Relaxed point defects in Sr2La2O5 (Cmce)

Each is one defect in a periodic cell, named by the atoms that it adds and removes. Nearby atoms may have rearranged, and its site needn't be the most stable one. Unless it was free, the lattice is the bulk crystal's, which may come from another functional.

One interstitial B atom (BLa12O30Sr12, atomic moments summing to 0.6 μB), loosely relaxed in r2SCAN:
55
Lattice="0 -6.8212 6.8575 6.1382 3.4106 6.8575 -6.1382 3.4106 6.8575" pbc="T T T"
La -0.069 -1.132 2.244
O 1.489 1.092 2.323
O -0.01 -3.295 3.352
O -1.538 -0.983 4.538
O 1.611 -0.991 4.466
La -0.008 1.132 4.581
La 0.027 -2.255 5.701
O 1.542 2.382 5.687
O -1.597 2.367 5.83
Sr 3.64 3.263 6.564
Sr 2.552 -0.08 6.811
Sr -2.496 0.093 6.889
O 0.064 0.101 6.871
O -1.523 -2.154 7.735
O 4.575 1.028 7.765
La -0.244 -4.557 7.942
O 1.644 -2.277 7.903
O -4.537 1.179 7.882
La 0.053 2.26 8.014
O 4.177 4.148 9.021
La 0.013 -1.136 9.113
O -1.569 1.109 9.247
O 1.576 1.019 9.336
Sr 2.473 -3.469 10.145
O -0.15 -3.481 10.175
Sr 3.622 -0.146 10.212
Sr -2.512 3.469 10.22
Sr -3.604 0.119 10.325
O 0.023 3.415 10.32
Sr -2.652 -3.272 10.409
Sr 2.485 3.162 10.459
O 1.627 -1.25 11.272
O -1.541 -1.007 11.371
La -0.052 1.095 11.445
La -0.002 -2.307 12.534
O 4.611 -0.93 12.489
La 0.028 4.555 12.563
O -4.535 -1.018 12.658
O -1.624 2.181 12.67
O 1.558 2.384 12.716
Sr 2.66 0.145 13.575
O 6.075 -3.34 13.696
Sr -3.654 -3.352 13.768
O 0.15 -0.105 13.761
Sr -2.477 -0.044 13.771
O -1.487 -2.346 14.787
La 0.054 2.294 14.848
O 1.905 -2.67 14.901
B 3.042 -1.851 15.417
La 0.191 -1.149 16.011
O -1.545 1.069 16.068
O 1.597 1.299 16.215
O -1.597 -1.127 18.091
La 0.05 1.178 18.242
O 1.52 -0.919 18.339

One interstitial B atom (BLa12O30Sr12, charge +2, atomic moments summing to 0.6 μB), loosely relaxed in r2SCAN:
55
Lattice="0 -6.8212 6.8575 6.1382 3.4106 6.8575 -6.1382 3.4106 6.8575" pbc="T T T"
La -0.015 -1.164 2.244
O 1.529 1.089 2.35
O -1.536 -0.973 4.449
O 1.59 -1.026 4.467
La 0.017 1.161 4.595
La -0.019 -2.223 5.678
O -1.598 2.369 5.811
O 1.515 2.453 5.808
Sr 3.697 3.201 6.565
O 0.046 0.069 6.845
Sr 2.545 -0.083 6.86
Sr -2.504 0.07 6.867
Sr -3.604 3.404 6.92
O -1.545 -2.202 7.757
O 4.574 1.048 7.805
La 0.044 -4.494 7.915
O 1.595 -2.363 7.895
O -4.542 1.093 7.902
La -0.015 2.242 8.009
O 4.241 4.327 9.024
La -0.009 -1.135 9.106
O -1.59 1.076 9.214
O 1.591 1.053 9.274
O -0.116 -3.474 10.19
Sr 2.481 -3.408 10.211
Sr 3.609 -0.117 10.224
O 6.114 0.046 10.267
Sr -3.622 0.091 10.281
Sr -2.538 3.427 10.278
O 0.006 3.407 10.25
Sr -2.605 -3.202 10.453
Sr 2.451 3.156 10.459
O 1.588 -1.161 11.276
O -1.578 -1.03 11.338
La -0.073 1.09 11.421
La -0.006 -2.268 12.538
La 0.065 4.522 12.547
O 4.554 -1.071 12.643
O -1.605 2.248 12.65
O -4.526 -1.091 12.691
O 1.576 2.347 12.666
Sr 2.586 0.176 13.597
O -6.135 -3.4 13.7
O 0.083 -0.08 13.744
Sr -2.507 -0.014 13.702
O -1.51 -2.347 14.762
La 0.024 2.272 14.843
O 2.018 -2.274 14.937
B 3.183 -1.82 15.419
La -0.064 -1.091 16.05
O -1.576 1.039 16.075
O 1.577 1.181 16.155
O -1.61 -1.137 18.109
O 1.567 -1.066 18.167
La 0.053 1.182 18.28

One interstitial N atom (La12NO30Sr12, charge -3), loosely relaxed in r2SCAN:
55
Lattice="0 -6.8212 6.8575 6.1382 3.4106 6.8575 -6.1382 3.4106 6.8575" pbc="T T T"
La 0.037 -1.201 2.263
O -1.449 0.904 2.443
O 1.563 -0.925 4.343
O -1.689 -1.346 4.397
La 0.078 1.192 4.533
La 0.072 -2.248 5.653
O 1.666 2.351 5.788
O -1.403 2.389 5.858
Sr -2.551 0.039 6.807
O 0.03 -0.001 6.784
Sr 2.598 -0.014 6.767
Sr 3.614 3.295 6.963
N -1.179 -2.82 7.547
O 4.767 0.886 7.793
O -4.376 1.379 7.897
La 0.098 2.261 7.939
O 1.835 -2.072 8.004
La 0.181 -4.617 8.065
O -3.363 -1.332 8.533
La -0.121 -1.243 8.986
O 1.902 1.286 8.96
O -1.4 1.052 9.264
O 1.816 -5.506 9.407
Sr 3.624 -0.141 10.005
Sr -2.592 -3.342 10.059
Sr -2.482 3.406 10.212
O 0.067 3.35 10.247
O 0.028 -3.384 10.308
O -6.032 -0.069 10.274
Sr 2.597 3.37 10.297
Sr 2.645 -3.271 10.443
Sr -3.446 0.137 10.393
O 1.379 -0.877 11.097
O -1.501 5.593 11.308
O -1.688 -1.202 11.416
La 0.002 1.124 11.386
O 1.927 5.448 11.564
O 3.927 -1.663 12.18
O -1.801 2.114 12.419
La 0.013 -2.247 12.527
O 1.541 2.403 12.625
La 0.118 4.478 12.597
O -4.602 -0.983 12.788
Sr 2.684 -0.021 13.474
Sr -3.515 -3.39 13.553
O -6.125 -3.414 13.701
O 0.124 0.009 13.693
Sr -2.443 0.054 13.823
O -1.566 -2.351 14.646
O 1.701 -2.305 14.751
La 0.457 2.107 15.003
La -0.023 -1.26 16.01
O -1.513 0.984 16.031
O 1.186 0.553 16.614
La -0.118 1.134 18.385

One interstitial N atom (La12NO30Sr12, charge -1), loosely relaxed in r2SCAN:
55
Lattice="0 -6.8212 6.8575 6.1382 3.4106 6.8575 -6.1382 3.4106 6.8575" pbc="T T T"
La 0.056 -1.172 2.258
O -1.524 1.021 2.373
O 1.64 1.096 2.387
O -1.53 -1.118 4.415
O 1.63 -1.04 4.468
La 0.065 1.122 4.542
La 0.086 -2.31 5.662
O -1.497 2.349 5.804
O 1.683 2.272 5.762
Sr -2.502 -0.031 6.71
O -6.085 3.368 6.847
Sr -3.554 3.374 6.827
Sr 3.664 3.376 6.825
O 0.02 -0.014 6.854
Sr 2.573 -0.019 6.851
N -1.557 -2.543 7.75
O 1.66 -2.346 7.846
O -4.494 1.054 7.847
O 4.573 1.072 7.907
La 0.042 -4.577 7.969
La 0.017 2.259 7.986
O -2.188 -1.509 8.612
La 0.07 -1.169 9.094
O 1.629 1.059 9.213
O -1.552 1.264 9.342
Sr -3.486 -0.091 10.149
Sr -2.511 -3.462 10.18
O -6.054 -0.023 10.247
Sr 2.579 3.355 10.231
O 0.028 -3.408 10.274
Sr 2.573 -3.416 10.277
Sr 3.664 -0.028 10.259
Sr -2.491 3.426 10.296
O 0.07 3.434 10.277
O 1.623 -1.105 11.298
O -1.542 -0.993 11.447
La -0.009 1.115 11.389
O 1.722 5.645 11.375
La 0 -2.293 12.546
O 4.552 -1.162 12.576
O 1.62 2.28 12.623
La 0.074 4.51 12.554
O -4.516 -1.133 12.665
O -1.537 2.348 12.675
Sr 2.518 -0.078 13.593
Sr -2.499 -0.032 13.686
O 0.021 -0.019 13.722
O 1.628 -2.385 14.722
O -1.569 -2.342 14.729
La 0.037 2.217 14.835
La 0.037 -1.175 15.981
O -1.609 1.113 16.068
O 1.435 0.894 16.161
O -1.521 -1.079 18.164
La 0.046 1.095 18.263

One interstitial N atom (La12NO30Sr12, charge +1, atomic moments summing to 1.5 μB), loosely relaxed in r2SCAN:
55
Lattice="0 -6.8212 6.8575 6.1382 3.4106 6.8575 -6.1382 3.4106 6.8575" pbc="T T T"
La 0.046 -1.177 2.251
O -1.547 1.084 2.37
O 1.643 1.051 2.388
O -1.524 -1.089 4.434
O 1.656 -1.089 4.447
La 0.094 1.117 4.529
La 0.128 -2.291 5.631
O 1.692 2.236 5.758
O -1.476 2.39 5.787
Sr -2.571 0.188 6.568
Sr 2.583 0.015 6.842
O -6.082 3.393 6.849
Sr 3.664 3.39 6.833
O -0.034 -0.08 6.873
Sr -3.564 3.411 6.865
N -1.609 -2.529 7.879
O 1.574 -2.377 7.859
O -4.52 1.03 7.87
O 4.557 1.098 7.914
La 0.108 -4.619 7.978
La 0.01 2.255 7.972
O -2.321 -1.585 8.374
La 0.221 -1.083 9.187
O 1.612 0.988 9.196
O -1.552 1.205 9.289
O 0.028 -3.4 10.219
Sr -3.504 -0.049 10.177
Sr 2.569 3.332 10.184
Sr 2.597 -3.434 10.289
O -6.052 -0.03 10.264
Sr 3.689 0 10.271
Sr -2.482 3.411 10.285
O 0.062 3.407 10.264
Sr -2.519 -3.529 10.363
O -1.515 -1.051 11.306
O 1.656 -1.129 11.29
La -0.036 1.161 11.42
O 1.807 5.529 11.467
La -0.023 -2.302 12.543
O 1.633 2.241 12.649
La 0.055 4.519 12.569
O -4.479 -1.138 12.663
O 4.61 -1.03 12.667
O -1.546 2.355 12.686
Sr 2.431 -0.123 13.56
Sr -2.502 -0.001 13.701
O -0.001 -0.031 13.693
O 1.607 -2.385 14.691
O -1.571 -2.33 14.729
La 0.053 2.22 14.854
La 0.026 -1.186 15.979
O -1.614 1.124 16.062
O 1.491 0.878 16.187
O -1.482 -1.041 18.159
La 0.034 1.125 18.279

One interstitial N atom (La12NO30Sr12, charge +3), loosely relaxed in r2SCAN:
55
Lattice="0 -6.8212 6.8575 6.1382 3.4106 6.8575 -6.1382 3.4106 6.8575" pbc="T T T"
La 0.022 -1.166 2.26
O 1.514 1.079 2.393
O -0.027 -3.362 3.433
O -1.478 -0.874 4.387
O 1.623 -1.039 4.517
La 0.07 1.18 4.644
La -0.026 -2.196 5.687
O -1.605 2.358 5.821
O 1.506 2.508 5.901
Sr 3.717 3.236 6.553
O -0.011 -6.775 6.9
Sr 2.56 -0.071 6.897
Sr -2.499 0.089 6.899
O 0.049 0.059 6.876
Sr -3.597 3.41 6.912
O -1.558 -2.234 7.796
O 4.58 1.085 7.816
La 0.11 -4.458 7.92
O 1.594 -2.371 7.923
O -4.541 1.087 7.91
La -0.027 2.241 8.042
O 4.065 4.443 8.943
La -0.015 -1.133 9.125
O -1.593 1.074 9.242
O 1.58 1.07 9.325
O -0.124 -3.495 10.204
Sr 2.472 -3.377 10.244
Sr 3.597 -0.119 10.237
Sr -3.618 0.087 10.302
Sr -2.54 3.42 10.296
O 0.016 3.439 10.257
Sr -2.611 -3.219 10.414
Sr 2.447 3.166 10.517
O 1.564 -1.161 11.296
O -1.604 -1.039 11.338
La -0.067 1.084 11.437
La -0.067 -2.271 12.545
La 0.055 4.521 12.566
O -4.536 -1.069 12.721
O 4.536 -1.069 12.659
O -1.569 2.272 12.681
O 1.602 2.342 12.674
Sr 2.583 0.199 13.598
Sr -2.513 0.016 13.702
O 0.094 -0.103 13.771
O -1.523 -2.346 14.775
La 0.025 2.283 14.853
O 2.044 -2.406 15.037
N 3.048 -1.687 15.411
La -0.142 -1.055 16.079
O -1.588 1.045 16.083
O 1.562 1.17 16.162
O -1.625 -1.129 18.133
O 1.556 -1.051 18.18
La 0.061 1.207 18.297

One interstitial N atom (La12NO30Sr12, charge -2, atomic moments summing to 0.8 μB), relaxed in r2SCAN:
55
Lattice="0 -6.8212 6.8575 6.1382 3.4106 6.8575 -6.1382 3.4106 6.8575" pbc="T T T"
La 0.052 -1.178 2.27
O -1.458 0.937 2.429
O 1.706 1.068 2.487
O -1.584 -1.211 4.438
O 1.67 -1.002 4.494
La 0.083 1.145 4.56
La 0.141 -2.295 5.638
O 1.673 2.293 5.815
O -1.477 2.353 5.817
Sr -2.547 0.022 6.712
O -0.013 -0.032 6.846
O -6.096 3.391 6.836
Sr 2.567 -0.032 6.883
Sr 3.652 3.344 6.918
N -1.289 -2.982 7.567
O -4.485 1.144 7.849
O 1.686 -2.265 7.896
O 4.639 1.024 7.892
La 0.225 -4.622 8.045
La 0.045 2.28 7.978
O -2.491 -1.392 8.591
La -0.167 -1.233 9.017
O 1.715 1.191 9.13
O -1.499 1.248 9.354
Sr -2.542 -3.464 10.055
Sr -3.496 -0.037 10.209
Sr 3.625 -0.029 10.164
O 0.041 -3.412 10.316
O -6.078 -0.039 10.269
Sr -2.462 3.432 10.304
O 0.085 3.433 10.261
Sr 2.585 3.374 10.273
Sr 2.635 -3.224 10.44
O 1.412 -0.937 11.185
La 0.005 1.111 11.36
O 1.771 5.607 11.425
O -1.631 -1.041 11.473
O 4.053 -1.597 12.171
La -0.035 -2.26 12.535
O 1.591 2.327 12.617
La 0.069 4.495 12.565
O -4.588 -1.074 12.711
O -1.54 2.329 12.683
Sr 2.575 -0.081 13.512
Sr -3.536 -3.451 13.621
Sr -2.482 0.015 13.729
O 0.062 -0.005 13.708
O -1.566 -2.334 14.678
O 1.677 -2.316 14.744
La 0.115 2.187 14.844
La 0.023 -1.182 15.983
O -1.6 1.079 15.968
O 1.317 0.818 16.285
O -1.5 -1.146 18.124
La -0.037 1.098 18.294

One interstitial N atom (La12NO30Sr12, atomic moments summing to 0.7 μB), relaxed in r2SCAN:
55
Lattice="0 -6.8212 6.8575 6.1382 3.4106 6.8575 -6.1382 3.4106 6.8575" pbc="T T T"
La 0.047 -1.177 2.257
O -1.516 1.011 2.402
O 1.644 1.078 2.374
O -1.54 -1.128 4.467
O 1.642 -1.063 4.45
La 0.074 1.113 4.534
La 0.133 -2.314 5.644
O 1.665 2.278 5.754
O -1.507 2.364 5.779
Sr -2.53 0.122 6.654
Sr 2.585 -0.002 6.837
Sr 3.652 3.378 6.824
O -0.005 -0.046 6.853
O -6.099 3.384 6.851
O 1.663 -2.324 7.835
N -1.579 -2.628 7.915
O -4.507 1.055 7.854
O 4.569 1.075 7.91
La 0.05 -4.605 7.976
La 0.021 2.274 7.976
O -2.18 -1.543 8.489
La 0.144 -1.118 9.101
O 1.621 1.036 9.201
O -1.55 1.241 9.3
Sr -3.49 -0.085 10.142
O 0.019 -3.401 10.223
Sr 2.575 3.331 10.224
Sr -2.534 -3.496 10.293
Sr 2.579 -3.429 10.265
O -6.048 -0.024 10.255
Sr 3.673 -0.019 10.272
Sr -2.486 3.414 10.279
O 0.067 3.42 10.273
O 1.63 -1.11 11.288
O -1.544 -1.026 11.378
La -0.018 1.136 11.397
O 1.721 5.62 11.405
La -0.005 -2.294 12.53
O 4.587 -1.076 12.623
O 1.631 2.27 12.639
La 0.056 4.512 12.563
O -4.505 -1.133 12.661
O -1.539 2.344 12.677
Sr 2.474 -0.076 13.595
Sr -3.57 -3.413 13.708
Sr -2.493 -0.025 13.68
O 0.014 -0.026 13.703
O 1.626 -2.377 14.713
O -1.562 -2.344 14.728
La 0.039 2.217 14.844
La 0.037 -1.178 15.983
O -1.593 1.107 16.085
O 1.463 0.893 16.164
O -1.524 -1.072 18.171
La 0.032 1.102 18.267

One interstitial N atom (La12NO30Sr12, charge +2, atomic moments summing to 0.8 μB), loosely relaxed in r2SCAN:
55
Lattice="0 -6.8212 6.8575 6.1382 3.4106 6.8575 -6.1382 3.4106 6.8575" pbc="T T T"
La -0.012 -1.173 2.239
O 1.524 1.08 2.352
O -1.513 -0.946 4.42
O 1.606 -1.032 4.476
La 0.041 1.158 4.605
La -0.015 -2.225 5.673
O -1.612 2.346 5.792
O 1.503 2.479 5.842
O 0.051 0.065 6.85
O -0.009 -6.795 6.85
Sr 2.553 -0.073 6.866
Sr -2.507 0.056 6.864
Sr -3.61 3.394 6.904
O -1.543 -2.215 7.754
O 4.577 1.053 7.798
La 0.046 -4.498 7.909
O 1.591 -2.372 7.897
O -4.542 1.094 7.897
La -0.012 2.232 8.018
O 4.202 4.293 8.986
La -0.016 -1.144 9.105
O -1.587 1.068 9.211
O 1.587 1.067 9.297
O -0.126 -3.497 10.18
Sr 2.482 -3.4 10.215
Sr 3.605 -0.096 10.246
O 6.126 0.044 10.252
Sr -3.612 0.077 10.274
Sr -2.538 3.411 10.269
O 0.003 3.416 10.254
Sr -2.623 -3.25 10.435
Sr 2.456 3.237 10.464
O 1.576 -1.177 11.268
O -1.586 -1.044 11.323
La -0.034 1.09 11.427
La -0.043 -2.277 12.523
O 4.559 -1.054 12.602
La 0.023 4.526 12.557
O -4.534 -1.083 12.69
O -1.59 2.244 12.659
O 1.589 2.327 12.672
Sr 3.683 -3.538 13.444
Sr 2.6 0.123 13.643
O 0.087 -0.11 13.748
Sr -2.511 -0.004 13.691
O -1.508 -2.364 14.755
La 0.027 2.266 14.836
O 2.099 -2.306 15.014
N 3.226 -1.649 15.456
La -0.083 -1.097 16.051
O -1.571 1.027 16.067
O 1.579 1.155 16.137
O -1.626 -1.135 18.113
O 1.537 -1.052 18.196
La 0.055 1.183 18.273

One interstitial Ni atom (La12NiO30Sr12, charge +2, atomic moments summing to 1.9 μB), relaxed in r2SCAN:
55
Lattice="0 -6.8212 6.8575 6.1382 3.4106 6.8575 -6.1382 3.4106 6.8575" pbc="T T T"
O -0.074 0.031 0.166
La 0.018 -1.219 2.305
O 1.476 1.082 2.459
O -1.6 -1.212 4.39
O 1.611 -1.118 4.45
La 0.017 1.182 4.61
La 0.031 -2.279 5.71
O 1.577 2.365 5.787
O -1.586 2.352 5.905
O 0.023 0.031 6.804
Sr 3.614 3.337 6.768
Sr 2.533 -0.026 6.852
Sr -2.498 0.117 6.879
Sr -3.671 3.424 7.021
O -1.524 -2.247 7.744
O 1.59 -2.35 7.887
O 4.578 1.005 7.9
La -0.067 -4.493 8.035
O -4.527 1.039 7.979
La -0.012 2.292 7.987
La 0.001 -1.127 9.107
O -1.597 1.122 9.228
O 1.584 1.079 9.222
O -1.979 -5.418 9.257
Sr 3.68 -0.094 10.089
Sr 2.508 -3.403 10.234
O -0.051 -3.378 10.303
Sr -3.562 0.117 10.326
O -0.041 3.445 10.299
Sr -2.568 3.466 10.334
Sr 2.473 3.288 10.376
Sr -2.503 -3.208 10.79
O 1.689 -1.119 11.258
O -1.522 -0.962 11.346
La -0.092 1.167 11.368
La 0.134 -2.175 12.589
O 1.567 2.47 12.633
La 0.011 4.533 12.631
O -4.469 -1.158 12.662
O 4.611 -1.091 12.678
O -1.586 2.307 12.691
Sr 2.683 0.346 13.196
O 0.106 0.006 13.622
Sr -2.508 -0.014 13.698
O 1.594 -2.431 14.807
O -1.638 -2.274 14.774
La 0.092 2.159 14.817
Ni 2.693 -1.091 15.468
O 1.822 0.541 15.847
O -1.522 0.995 16.035
La -0.163 -1.152 16.079
O 0.115 3.231 17.07
O -1.622 -1.07 18.222
O 1.539 -0.977 18.388
La 0.021 1.113 18.369

One interstitial Ni atom (La12NiO30Sr12, charge +4, atomic moments summing to 1.8 μB), loosely relaxed in r2SCAN:
55
Lattice="0 -6.8212 6.8575 6.1382 3.4106 6.8575 -6.1382 3.4106 6.8575" pbc="T T T"
O -0.047 0.04 0.105
La 0.01 -1.188 2.299
O 1.523 1.061 2.48
O -1.633 -1.206 4.397
O 1.606 -1.127 4.462
La 0.002 1.169 4.618
La 0.054 -2.29 5.646
O -1.645 2.256 5.919
O 1.504 2.303 5.961
Sr -2.578 0.144 6.844
Sr 3.622 3.325 6.814
O -0.109 -0.189 6.898
Sr 2.492 -0.012 6.873
Sr -3.65 3.431 7.059
O 1.496 -2.458 7.907
O 4.559 1.039 7.89
O -4.563 1.084 7.939
La 0.029 -4.546 8.028
La -0.072 2.245 8
O -1.876 -2.895 8.352
O -1.915 -5.494 9.17
La 0.03 -1.16 9.188
O 1.533 1.013 9.216
O -1.606 1.06 9.214
Sr 3.683 -0.039 10.067
Sr 2.535 -3.392 10.228
O -0.039 3.452 10.205
Sr -3.56 0.111 10.319
Sr 2.472 3.353 10.33
O -0.032 -3.414 10.439
Sr -2.574 3.485 10.377
Sr -2.524 -3.129 10.952
O 1.693 -1.125 11.215
La -0.111 1.222 11.342
O -1.452 -0.933 11.383
La 0.174 -2.183 12.613
O -4.387 -1.218 12.571
O 1.542 2.507 12.591
La 0.01 4.589 12.584
O 4.678 -0.949 12.694
O -1.593 2.354 12.689
Sr 2.61 0.335 13.059
O 0.134 0.06 13.616
Sr -2.503 -0.006 13.682
O -1.524 -2.283 14.662
O 1.863 -2.085 14.838
La 0.019 2.262 14.775
Ni 3.03 -0.821 15.442
O 1.791 0.517 15.615
O -1.523 1.012 16.009
La -0.116 -1.125 16.055
O 0.117 3.256 17.044
O -1.645 -1.052 18.21
O 1.497 -0.952 18.209
La -0.027 1.139 18.355

One interstitial Ni atom (La12NiO30Sr12), relaxed in r2SCAN:
55
Lattice="0 -6.8212 6.8575 6.1382 3.4106 6.8575 -6.1382 3.4106 6.8575" pbc="T T T"
La -0.048 -1.139 2.283
O 1.552 1.12 2.364
O -1.567 1.138 2.687
O -1.599 -1.164 4.547
O 1.575 -1.044 4.462
La -0.012 1.131 4.6
La 0.016 -2.279 5.732
O 1.587 2.283 5.759
O -1.58 2.359 5.894
O 0.016 0.036 6.893
Sr 2.531 -0.023 6.855
Sr -2.502 0.051 6.948
O 4.566 1.064 7.829
O -1.561 -2.265 7.862
O 1.616 -2.315 7.915
O -4.539 1.158 7.913
La -0.121 -4.542 8.015
La 0.042 2.286 8.014
La 0.021 -1.126 9.145
O -1.589 1.136 9.241
O 1.598 1.076 9.294
Sr 2.499 -3.442 10.154
O -6.127 0.041 10.249
O -0.021 -3.356 10.28
Sr 3.633 -0.089 10.262
Sr -3.613 0.086 10.298
Sr -2.528 3.462 10.27
O 0.049 3.454 10.262
Sr -2.573 -3.321 10.408
Sr 2.513 3.19 10.564
O 1.616 -1.108 11.308
O -1.58 -0.975 11.345
La -0.079 1.133 11.437
La 0.002 -2.257 12.544
O 4.587 -1.016 12.584
O -1.633 2.342 12.606
La 0.019 4.568 12.577
O -4.533 -1.05 12.664
O 1.555 2.401 12.726
Sr 3.621 -3.513 13.344
Sr 2.574 0.101 13.605
Sr -2.519 -0.009 13.724
O 0.01 0.068 13.701
Sr -3.637 -3.372 13.788
O 6.065 -3.359 13.764
O 1.521 -2.27 14.472
O -1.591 -2.257 14.786
La 0.024 2.293 14.853
Ni 3.047 -2.057 15.434
La 0.048 -1.111 15.985
O -1.573 1.088 16.083
O 1.6 1.176 16.147
O -1.583 -1.097 18.105
O 1.549 -0.953 18.317
La 0.065 1.178 18.264

One interstitial Ni atom (La12NiO30Sr12, charge -2), loosely relaxed in r2SCAN:
55
Lattice="0 -6.8212 6.8575 6.1382 3.4106 6.8575 -6.1382 3.4106 6.8575" pbc="T T T"
La 0.106 -1.145 2.295
O -1.473 1.046 2.425
O 1.7 0.983 2.402
O -1.424 -0.988 4.412
O 1.758 -1.041 4.374
La 0.066 1.146 4.561
La 0.323 -2.198 5.68
O 1.692 2.261 5.815
O -1.491 2.403 5.784
Sr -2.501 0.005 6.711
O 0.058 0.04 6.853
Sr 2.633 0.047 6.887
Sr 3.655 3.315 7.003
Ni -1.545 -2.82 7.34
O 1.703 -2.222 7.905
O 4.666 1.031 7.939
O -4.447 1.085 7.884
La 0.089 2.321 7.982
La 0.259 -4.537 8.083
O -2.165 -1.547 8.577
La 0.057 -1.064 9.111
O 1.76 1.174 9.128
O -1.468 1.219 9.337
Sr -3.468 -0.128 10.137
Sr -2.554 -3.483 10.172
Sr -2.431 3.425 10.246
O 0.038 -3.359 10.29
O -6.085 -0.007 10.334
Sr 3.664 0.031 10.279
O 0.108 3.406 10.267
Sr 2.607 3.39 10.293
Sr 2.656 -3.316 10.437
O 1.333 -0.863 11.164
La -0.032 1.187 11.412
O 1.78 5.574 11.426
O -1.667 -1.022 11.519
O 3.751 -1.956 12.014
La -0.133 -2.278 12.524
O 1.604 2.363 12.607
La 0.085 4.512 12.581
O -1.534 2.362 12.73
O -4.538 -1.071 12.777
Sr 2.385 -0.427 13.355
Sr -3.568 -3.422 13.645
O -6.114 -3.408 13.695
Sr -2.474 0.03 13.759
O 0.024 0.002 13.754
O -1.558 -2.335 14.708
O 1.625 -2.384 14.787
La 0.1 2.202 14.878
La 0.039 -1.136 16.049
O -1.59 1.098 15.988
O 1.361 0.924 16.366
O -1.457 -1.219 18.067
La -0.155 1.215 18.396

One interstitial Ni atom (La12NiO30Sr12, charge -4), loosely relaxed in r2SCAN:
55
Lattice="0 -6.8212 6.8575 6.1382 3.4106 6.8575 -6.1382 3.4106 6.8575" pbc="T T T"
La 0.086 -1.158 2.332
O -1.428 0.992 2.354
O 1.75 1.141 2.65
O -1.378 -0.9 4.344
O 1.743 -1.108 4.366
La 0.098 1.155 4.562
La 0.206 -2.185 5.764
O -1.457 2.388 5.845
O 1.712 2.224 5.906
Sr -2.54 0 6.659
O 0.052 0.037 6.902
Sr 2.609 -0.018 6.937
Sr 3.669 3.281 7.002
Ni -1.535 -2.759 7.325
O 4.684 1.007 7.919
O -4.438 1.162 7.872
La 0.324 -4.608 8.036
O 1.787 -2.212 7.974
La 0.092 2.298 7.994
O -2.401 -1.383 8.536
La -0.098 -1.165 9.111
O 1.814 1.25 9.16
O -1.477 1.266 9.382
Sr -2.529 -3.443 10.031
Sr -3.506 -0.055 10.192
O -6.114 -0.025 10.296
Sr 3.647 0.006 10.279
Sr -2.436 3.414 10.294
O 0.099 3.432 10.258
Sr 2.617 3.429 10.27
O 0.031 -3.394 10.392
Sr 2.629 -3.313 10.391
O 1.353 -0.902 11.147
La 0.015 1.158 11.356
O 1.826 5.561 11.422
O -1.642 -1.024 11.475
O 3.76 -1.999 12.016
La -0.118 -2.285 12.526
O 1.53 2.456 12.581
La 0.084 4.501 12.572
O -4.503 -1.093 12.727
O -1.549 2.34 12.704
Sr 2.422 -0.505 13.354
Sr -3.541 -3.441 13.572
O -6.093 -3.423 13.657
O 0.048 0.005 13.731
Sr -2.469 0.056 13.726
O -1.589 -2.307 14.691
O 1.653 -2.403 14.85
La 0.15 2.184 14.875
La 0.013 -1.15 16.048
O -1.558 1.067 15.969
O 1.314 0.872 16.382
O -1.451 -1.216 18.067
La -0.156 1.207 18.368

One interstitial Ni atom (La12NiO30Sr12, charge -3, atomic moments summing to 0.6 μB), relaxed in r2SCAN:
55
Lattice="0 -6.8212 6.8575 6.1382 3.4106 6.8575 -6.1382 3.4106 6.8575" pbc="T T T"
La 0.091 -1.15 2.321
O -1.451 1.023 2.388
O 1.707 1.009 2.526
O 1.758 -1.089 4.412
O -1.409 -0.949 4.369
La 0.08 1.15 4.559
La 0.236 -2.192 5.734
O 1.709 2.242 5.846
O -1.476 2.403 5.805
Sr -2.535 0.007 6.688
O 0.046 0.043 6.876
Sr 2.62 0.006 6.909
Sr 3.671 3.292 6.994
Ni -1.564 -2.75 7.353
O 1.76 -2.212 7.936
O 4.668 1.024 7.931
O -4.458 1.115 7.883
La 0.087 2.309 7.99
La 0.304 -4.576 8.054
O -2.308 -1.417 8.573
La -0.031 -1.128 9.109
O 1.775 1.208 9.147
O -1.475 1.264 9.371
Sr -2.542 -3.457 10.094
Sr -3.492 -0.075 10.181
O 0.048 -3.388 10.342
O -6.108 -0.021 10.325
Sr 3.653 0.017 10.27
Sr -2.434 3.419 10.293
O 0.105 3.427 10.257
Sr 2.611 3.414 10.273
Sr 2.651 -3.311 10.415
O 1.35 -0.897 11.152
La 0.005 1.172 11.378
O 1.798 5.58 11.423
O -1.641 -1.019 11.493
O 3.78 -1.97 12.007
La -0.125 -2.286 12.523
O 1.562 2.424 12.581
La 0.088 4.502 12.574
O -1.53 2.353 12.713
O -4.52 -1.084 12.755
Sr 2.411 -0.485 13.352
Sr -3.55 -3.435 13.624
O -6.096 -3.416 13.684
O 0.047 0.003 13.735
Sr -2.464 0.053 13.732
O -1.574 -2.317 14.694
O 1.638 -2.406 14.81
La 0.132 2.191 14.872
La 0.022 -1.149 16.037
O -1.568 1.077 15.972
O 1.331 0.889 16.371
O -1.45 -1.215 18.067
La -0.134 1.201 18.374
